Relaxed structures from a DFT study of an O vacancy in a stack of monoclinic ZrO2(010) between TiN(001) electrodes with 5.5 more O per nm²

They can include metastable forms and reference structures, such as a clean host or a free molecule. Learned potentials proposed many of the starting structures, and made any amorphous part.

A periodic cell (N60O123Ti60Zr56), relaxed in HSE06:
299
Lattice="10.6607 0 0 3.6445 10.1684 0 0.5174 -0.2549 30.6042" pbc="T T T"
Ti 4.974 3.648 0.023
Ti 3.358 6.179 0.016
Ti 12.138 8.569 0.001
Ti 8.297 9.228 0.031
N 11.165 2.309 0.149
Ti 9.859 6.655 0.086
Ti 5.809 7.698 0.056
N 6.133 9.859 0.116
N 8.924 0.437 0.214
N 4.842 1.323 0.164
N 7.197 3.053 0.195
N 3.038 3.927 0.213
N 5.388 5.641 0.207
N 11.942 6.418 0.158
N 3.659 8.167 0.211
N 10.216 8.949 0.24
N 9.542 4.712 0.272
N 7.842 7.246 0.251
N 0.353 0.097 2.235
Ti 8.949 0.533 2.203
N 6.871 0.941 2.204
Ti 4.787 1.342 2.211
N 2.719 1.775 2.191
Ti 11.291 2.171 2.169
N 9.234 2.615 2.238
N 5.096 3.496 2.171
N 11.64 4.309 2.164
N 7.476 5.168 2.237
N 3.352 6.055 2.182
N 9.891 6.832 2.225
N 5.742 7.741 2.198
Ti 3.668 8.25 2.234
N 12.271 8.556 2.189
N 8.135 9.398 2.154
Ti 6.06 9.929 2.201
Ti 7.205 3.009 2.251
Ti 2.993 3.814 2.25
Ti 9.585 4.664 2.29
Ti 5.388 5.607 2.298
Ti 11.956 6.433 2.278
Ti 7.846 7.289 2.311
Ti 10.218 9.025 2.293
N 8.931 0.514 4.334
N 4.792 1.36 4.318
Ti 2.724 1.767 4.326
N 11.33 2.196 4.309
N 7.171 3.057 4.307
Ti 5.107 3.496 4.323
N 3.047 3.897 4.322
Ti 11.661 4.276 4.297
N 9.571 4.727 4.338
Ti 7.478 5.162 4.336
N 5.426 5.61 4.347
Ti 3.369 6.026 4.285
N 11.953 6.424 4.329
Ti 5.734 7.723 4.313
N 3.671 8.15 4.338
Ti 12.272 8.584 4.348
Ti 8.125 9.406 4.271
N 6.052 9.842 4.321
Ti 0.33 0.111 4.375
Ti 6.877 0.939 4.369
Ti 9.243 2.608 4.422
Ti 9.876 6.832 4.356
N 7.811 7.287 4.371
N 10.193 8.973 4.351
Ti 8.916 0.444 6.425
Ti 4.746 1.284 6.41
N 2.735 1.775 6.433
Ti 11.398 2.213 6.428
Ti 7.157 3.064 6.372
N 5.119 3.488 6.435
Ti 3.028 3.921 6.421
Ti 9.63 4.761 6.392
Ti 5.393 5.666 6.4
Ti 12.014 6.423 6.395
Ti 7.795 7.357 6.419
Ti 3.681 8.111 6.428
Ti 10.126 8.96 6.415
N 8.107 9.406 6.437
N 0.309 0.108 6.494
N 6.855 0.93 6.489
N 9.25 2.613 6.501
N 11.652 4.311 6.468
N 7.508 5.163 6.461
N 3.369 6.032 6.473
N 9.887 6.841 6.482
N 5.729 7.74 6.506
N 12.256 8.568 6.498
Ti 6.071 9.818 6.468
N 4.819 1.458 8.396
N 11.378 2.189 8.447
N 3.099 3.875 8.4
N 5.447 5.609 8.416
N 11.96 6.475 8.399
N 5.902 9.885 8.428
Ti 9.189 2.673 8.453
N 7.164 3.058 8.47
Ti 5.164 3.505 8.524
N 9.597 4.689 8.476
N 7.877 7.288 8.55
N 10.15 8.941 8.509
N 8.898 0.523 8.558
Ti 6.852 0.997 8.616
Ti 9.979 6.65 8.594
N 3.649 8.11 8.567
Ti 0.296 0.235 8.684
Ti 7.441 5.164 8.693
Ti 12.261 8.533 8.69
Ti 5.639 7.772 8.757
Ti 3.326 5.966 8.894
Ti 2.949 1.577 9.007
Ti 11.754 4.185 8.979
Ti 8.362 9.063 9.171
O 3.749 0.308 10.28
O 2.134 5.156 10.289
O 5.101 3.407 10.527
O 7.492 5.003 10.503
O 10.179 6.297 10.513
O 6.01 8.104 10.498
O 10.74 0.575 10.607
O 6.813 0.895 10.557
O 10.84 3.632 10.609
O 4.308 6.078 10.597
O 11.999 8.643 10.558
O 2.532 2.46 10.668
O 8.956 8.644 11
O 8.568 2.53 11.078
Zr 8.805 0.373 11.405
Zr 9.194 4.592 11.446
Zr 3.53 4.387 11.521
Zr 6.477 2.559 11.777
Zr 11.538 2.174 11.891
Zr 10.547 7.587 12.005
Zr 5.149 7.221 12.086
Zr 7.747 9.883 12.058
O 9.067 6.223 12.766
O 4.96 1.268 12.893
O 3.593 6.077 12.934
O 10.086 1.115 12.98
O 12.01 8.864 13.034
O 2.249 0.899 13.08
O 7.521 1.143 13.13
O 2.257 3.546 13.073
O 4.945 3.681 13.133
O 10.335 3.658 13.128
O 6.674 8.544 13.141
O 7.637 3.718 13.153
O 4.121 8.578 13.19
O 6.316 6.094 13.316
O 11.618 6.319 13.338
O 9.343 8.646 13.708
Zr 3.578 2.296 14.128
Zr 8.972 2.382 14.124
Zr 7.894 7.127 14.072
Zr 13.272 7.385 14.088
Zr 10.857 9.844 14.525
Zr 6.19 4.465 14.611
Zr 11.572 4.636 14.568
Zr 5.356 9.605 14.572
O 3.391 0.603 15.322
O 8.771 0.701 15.415
O 7.839 5.65 15.423
O 2.488 5.741 15.428
O 7.449 3.142 15.74
O 2.144 3.218 15.693
O 4.793 3.154 15.682
O 10.154 3.277 15.678
O 3.903 8.298 15.703
O 6.686 8.282 15.748
O 11.792 8.364 15.72
O 10.493 5.783 15.95
O 6.035 0.421 16.043
O 0.782 0.612 15.982
O 5.215 5.669 16.009
Zr 3.554 4.607 16.756
Zr 8.903 4.575 16.798
Zr 13.381 9.69 16.777
Zr 7.936 9.805 16.851
Zr 6.208 2.286 17.227
Zr 11.549 2.301 17.204
Zr 5.335 7.366 17.212
Zr 10.782 7.297 17.299
O 9.852 1.218 17.949
O 4.447 1.256 17.937
O 3.666 6.286 17.965
O 9.031 6.27 17.962
O 9.459 8.727 18.148
O 2.318 3.685 18.266
O 5.006 3.661 18.332
O 7.65 3.652 18.273
O 10.325 3.686 18.324
O 12.168 8.733 18.286
O 4.15 8.762 18.342
O 6.786 8.773 18.298
O 1.836 1.216 18.643
O 7.153 1.185 18.631
O 6.327 6.284 18.633
O 11.698 6.261 18.675
Zr 3.513 2.342 19.432
Zr 8.876 2.29 19.392
Zr 8.012 7.369 19.369
Zr 13.4 7.383 19.428
Zr 6.247 4.592 19.845
Zr 5.398 9.682 19.846
Zr 10.738 9.665 19.817
Zr 11.579 4.559 19.859
O 3.47 0.593 20.527
O 8.78 0.573 20.529
O 7.961 5.663 20.526
O 2.635 5.653 20.56
O 9.296 8.3 20.786
O 2.134 3.194 20.941
O 4.798 3.219 20.882
O 10.122 3.2 20.863
O 3.967 8.292 20.89
O 6.626 8.29 20.941
O 11.957 8.278 20.928
O 7.465 3.206 20.954
O 0.777 0.603 21.259
O 6.144 0.579 21.255
O 5.309 5.676 21.286
O 10.621 5.66 21.27
Zr 3.599 4.595 22.036
Zr 8.913 4.576 22.02
Zr 8.073 9.666 21.991
Zr 13.403 9.681 22.012
Zr 10.698 7.373 22.431
Zr 6.203 2.301 22.451
Zr 11.52 2.312 22.462
Zr 5.375 7.385 22.471
O 4.503 1.207 23.128
O 8.965 6.31 23.13
O 9.819 1.219 23.183
O 3.658 6.301 23.167
O 2.323 3.698 23.489
O 7.668 3.689 23.534
O 10.322 3.705 23.527
O 6.806 8.743 23.479
O 4.125 8.766 23.527
O 9.472 8.764 23.487
O 12.128 8.766 23.462
O 5.001 3.676 23.559
O 1.84 1.214 23.812
O 7.178 1.241 23.862
O 6.297 6.281 23.922
O 11.652 6.298 23.867
Zr 3.527 2.294 24.599
Zr 7.997 7.34 24.608
Zr 13.327 7.358 24.614
Zr 8.891 2.326 24.661
Zr 5.339 9.718 25.047
Zr 10.712 9.697 24.976
Zr 6.278 4.562 25.131
Zr 11.604 4.623 25.107
O 3.361 0.6 25.724
O 7.933 5.702 25.826
O 8.669 0.677 25.853
O 2.615 5.68 25.871
O 9.253 8.275 26.049
O 4.818 3.136 26.089
O 2.187 3.172 26.141
O 10.203 3.284 26.052
O 3.87 8.295 26.053
O 11.916 8.376 26.087
O 6.528 8.334 26.203
O 5.92 0.533 26.328
O 11.282 0.665 26.323
O 7.509 3.226 26.305
O 10.579 5.824 26.425
O 5.205 5.603 26.475
Zr 7.973 9.622 27.177
Zr 13.346 9.665 27.247
Zr 3.614 4.421 27.326
Zr 9.089 4.671 27.309
Zr 6.177 2.121 27.578
Zr 5.129 7.325 27.564
Zr 10.62 7.642 27.626
Zr 11.577 2.258 27.664
O 4.436 1.07 28.372
O 4.23 8.948 28.466
O 10.047 3.323 28.588
O 2.063 3.798 28.639
O 12.269 8.413 28.644
O 9.156 8.747 28.645
O 2.057 0.879 28.737
O 7.405 1.024 28.722
O 10.2 0.977 28.686
O 5.236 3.499 28.714
O 3.902 6 28.676
O 7.804 4.825 28.807
O 10.172 6.171 28.836
O 6.548 7.574 28.842
Ti 0.711 -0.074 29.95
Ti 3.41 1.175 30.07
Ti 9.795 2.477 30.284
Ti 7.361 0.829 30.507
Ti 12.314 4.029 30.57
Ti 7.931 4.916 30.579

A periodic cell (N60O123Ti60Zr56, net moment 1 μB), relaxed in HSE06:
299
Lattice="10.6607 0 0 3.6445 10.1684 0 0.5174 -0.2549 30.6042" pbc="T T T"
Ti 4.983 3.647 0.015
Ti 3.364 6.175 0.013
Ti 8.306 9.222 0.023
Ti 9.869 6.651 0.091
Ti 5.818 7.696 0.058
N 6.149 9.853 0.12
N 8.927 0.424 0.214
N 4.849 1.32 0.176
N 11.177 2.31 0.155
N 7.204 3.056 0.199
N 3.045 3.931 0.225
N 5.396 5.638 0.215
N 11.953 6.412 0.168
N 3.668 8.157 0.221
N 10.225 8.949 0.245
N 9.55 4.708 0.274
N 7.849 7.246 0.257
N 0.362 0.096 2.242
Ti 8.96 0.519 2.218
N 6.873 0.942 2.212
Ti 4.806 1.353 2.2
N 2.729 1.773 2.21
Ti 11.291 2.161 2.154
N 9.244 2.611 2.227
N 5.105 3.487 2.183
N 11.649 4.308 2.179
N 7.487 5.161 2.244
N 3.36 6.05 2.194
N 9.9 6.83 2.232
N 5.751 7.736 2.209
Ti 3.678 8.242 2.233
N 12.278 8.552 2.205
N 8.142 9.397 2.168
Ti 6.065 9.924 2.209
Ti 7.211 3.027 2.257
Ti 3.003 3.812 2.265
Ti 9.595 4.679 2.308
Ti 5.393 5.6 2.308
Ti 11.972 6.433 2.288
Ti 7.845 7.266 2.318
Ti 10.218 9 2.303
N 8.94 0.514 4.35
N 4.798 1.355 4.329
Ti 2.729 1.76 4.342
N 11.336 2.196 4.323
N 7.188 3.053 4.334
Ti 5.105 3.477 4.33
N 3.054 3.892 4.335
Ti 11.668 4.276 4.316
Ti 3.377 6.029 4.307
N 11.958 6.423 4.343
Ti 5.754 7.73 4.324
Ti 8.148 9.408 4.288
N 6.06 9.837 4.332
Ti 0.324 0.11 4.391
Ti 6.894 0.934 4.37
Ti 9.266 2.603 4.366
N 9.577 4.724 4.359
Ti 7.485 5.16 4.353
N 5.435 5.607 4.356
Ti 9.885 6.848 4.356
N 7.82 7.284 4.378
N 3.678 8.149 4.351
Ti 12.266 8.579 4.363
N 10.205 8.976 4.364
Ti 8.919 0.555 6.446
N 2.744 1.77 6.429
Ti 7.225 3.043 6.405
N 5.135 3.484 6.449
Ti 3.025 3.89 6.418
Ti 9.617 4.691 6.407
Ti 5.402 5.654 6.407
Ti 12.003 6.4 6.399
Ti 7.806 7.335 6.43
Ti 3.689 8.115 6.439
Ti 10.147 8.986 6.431
N 0.319 0.101 6.506
N 6.865 0.941 6.507
Ti 4.791 1.304 6.451
Ti 11.332 2.225 6.465
N 9.267 2.614 6.511
N 11.66 4.307 6.509
N 7.513 5.164 6.47
N 3.368 6.03 6.488
N 9.896 6.833 6.493
N 5.733 7.739 6.507
N 12.27 8.568 6.507
N 8.12 9.41 6.455
Ti 6.09 9.835 6.48
N 4.833 1.469 8.408
N 11.377 2.176 8.449
N 3.124 3.853 8.415
N 5.451 5.599 8.424
N 11.962 6.469 8.416
N 5.913 9.882 8.436
N 7.2 3.052 8.499
Ti 5.114 3.525 8.541
N 9.576 4.703 8.464
N 7.878 7.284 8.533
N 10.173 8.929 8.489
N 8.901 0.574 8.595
Ti 9.961 6.669 8.62
N 3.652 8.115 8.566
Ti 0.291 0.21 8.676
Ti 6.903 1.046 8.651
Ti 7.454 5.157 8.697
Ti 12.254 8.483 8.669
Ti 5.656 7.758 8.765
Ti 11.762 4.232 8.918
Ti 3.331 5.989 8.898
Ti 2.939 1.561 9.037
Ti 9.307 2.722 8.979
Ti 8.362 9.089 9.113
O 3.765 0.296 10.275
O 2.088 5.104 10.309
O 5.087 3.419 10.528
O 10.673 3.544 10.451
O 7.488 5.065 10.515
O 10.169 6.264 10.524
O 6.027 8.084 10.498
O 10.716 0.57 10.605
O 6.787 0.865 10.58
O 4.274 6.105 10.601
O 12.001 8.617 10.553
O 2.493 2.431 10.671
O 8.539 2.554 10.919
O 8.972 8.604 10.882
Zr 8.78 0.319 11.419
Zr 3.523 4.413 11.537
Zr 9.153 4.646 11.505
Zr 6.423 2.542 11.809
Zr 11.537 2.156 11.91
Zr 10.57 7.597 11.994
Zr 7.848 9.818 12.034
Zr 5.192 7.216 12.109
O 4.922 1.296 12.843
O 9.086 6.261 12.82
O 10.043 1.126 12.945
O 3.636 6.073 12.945
O 12.035 8.876 13.022
O 2.176 0.945 13.116
O 7.503 1.145 13.119
O 2.264 3.564 13.061
O 10.349 3.648 13.083
O 4.975 3.691 13.125
O 7.663 3.714 13.093
O 6.71 8.579 13.143
O 4.145 8.575 13.175
O 11.638 6.328 13.319
O 6.364 6.146 13.373
O 9.363 8.748 13.458
Zr 3.577 2.295 14.133
Zr 8.957 2.377 14.137
Zr 13.29 7.392 14.085
Zr 7.957 7.223 14.163
Zr 6.207 4.507 14.62
Zr 11.575 4.644 14.568
Zr 5.352 9.622 14.572
Zr 10.827 9.816 14.556
O 3.434 0.574 15.283
O 8.774 0.688 15.384
O 7.856 5.65 15.422
O 2.5 5.732 15.399
O 2.141 3.212 15.681
O 4.787 3.174 15.668
O 7.454 3.151 15.716
O 10.154 3.272 15.654
O 3.881 8.304 15.689
O 6.607 8.287 15.738
O 11.806 8.359 15.694
O 6.066 0.511 16.02
O 0.787 0.618 15.981
O 5.221 5.671 16.02
O 10.515 5.761 15.963
Zr 3.55 4.603 16.75
Zr 8.906 4.58 16.797
Zr 7.978 9.706 16.793
Zr 13.377 9.691 16.77
Zr 6.191 2.274 17.22
Zr 11.546 2.303 17.2
Zr 5.321 7.369 17.219
Zr 10.715 7.351 17.261
O 4.474 1.22 17.927
O 9.845 1.226 17.932
O 3.64 6.291 17.947
O 8.996 6.288 17.95
O 2.313 3.679 18.252
O 4.988 3.664 18.323
O 7.644 3.661 18.268
O 10.32 3.688 18.316
O 12.146 8.749 18.259
O 4.132 8.769 18.333
O 6.783 8.757 18.279
O 9.462 8.758 18.259
O 1.828 1.214 18.642
O 7.155 1.196 18.641
O 6.302 6.288 18.652
O 11.65 6.286 18.666
Zr 3.525 2.308 19.391
Zr 8.869 2.289 19.382
Zr 8.005 7.372 19.38
Zr 13.364 7.385 19.402
Zr 6.24 4.584 19.833
Zr 11.574 4.573 19.838
Zr 5.393 9.676 19.835
Zr 10.721 9.666 19.821
O 3.465 0.58 20.524
O 8.786 0.574 20.524
O 2.627 5.657 20.54
O 7.955 5.656 20.527
O 9.28 8.285 20.835
O 2.131 3.197 20.932
O 4.794 3.205 20.871
O 10.12 3.201 20.857
O 3.952 8.285 20.877
O 6.611 8.284 20.94
O 11.943 8.28 20.924
O 7.461 3.202 20.956
O 0.778 0.594 21.257
O 6.134 0.574 21.266
O 5.3 5.661 21.288
O 10.618 5.656 21.275
Zr 3.586 4.583 22.008
Zr 8.908 4.572 22.009
Zr 8.059 9.661 21.992
Zr 13.397 9.676 21.995
Zr 6.195 2.3 22.444
Zr 11.519 2.313 22.442
Zr 10.682 7.373 22.424
Zr 5.359 7.374 22.459
O 4.497 1.203 23.133
O 8.957 6.301 23.134
O 9.816 1.214 23.176
O 3.641 6.292 23.155
O 2.317 3.694 23.485
O 7.663 3.684 23.537
O 10.319 3.696 23.526
O 6.794 8.736 23.481
O 4.116 8.756 23.524
O 9.46 8.757 23.506
O 12.12 8.763 23.458
O 4.993 3.671 23.558
O 1.833 1.212 23.809
O 7.172 1.237 23.864
O 6.286 6.277 23.923
O 11.642 6.296 23.874
Zr 3.521 2.29 24.589
Zr 8.89 2.314 24.643
Zr 7.991 7.334 24.601
Zr 13.321 7.352 24.597
Zr 5.337 9.711 25.034
Zr 10.709 9.691 24.97
Zr 6.273 4.556 25.12
Zr 11.596 4.615 25.095
O 3.356 0.595 25.724
O 7.925 5.696 25.825
O 8.666 0.672 25.853
O 2.611 5.673 25.872
O 3.867 8.285 26.049
O 4.811 3.132 26.092
O 2.178 3.17 26.143
O 10.196 3.271 26.05
O 9.245 8.265 26.06
O 11.912 8.369 26.089
O 6.522 8.331 26.207
O 5.916 0.525 26.331
O 11.28 0.655 26.322
O 7.504 3.225 26.312
O 10.571 5.81 26.429
O 5.2 5.596 26.477
Zr 7.968 9.616 27.17
Zr 13.344 9.655 27.233
Zr 3.603 4.426 27.306
Zr 9.078 4.655 27.293
Zr 6.177 2.115 27.571
Zr 5.13 7.321 27.558
Zr 10.616 7.633 27.622
Zr 11.566 2.251 27.655
O 4.434 1.06 28.379
O 4.224 8.937 28.468
O 10.046 3.319 28.593
O 2.062 3.793 28.645
O 12.266 8.408 28.648
O 2.05 0.878 28.737
O 7.4 1.022 28.729
O 10.195 0.966 28.678
O 5.246 3.486 28.728
O 3.903 5.992 28.68
O 9.153 8.744 28.655
O 7.808 4.832 28.807
O 10.187 6.172 28.849
O 6.544 7.567 28.848
Ti 0.697 -0.069 29.933
Ti 3.413 1.164 30.062
Ti 9.797 2.507 30.304
Ti 7.379 0.823 30.509
Ti 12.327 4.03 30.55
Ti 7.938 4.917 30.572
Ti 12.654 8.316 30.594
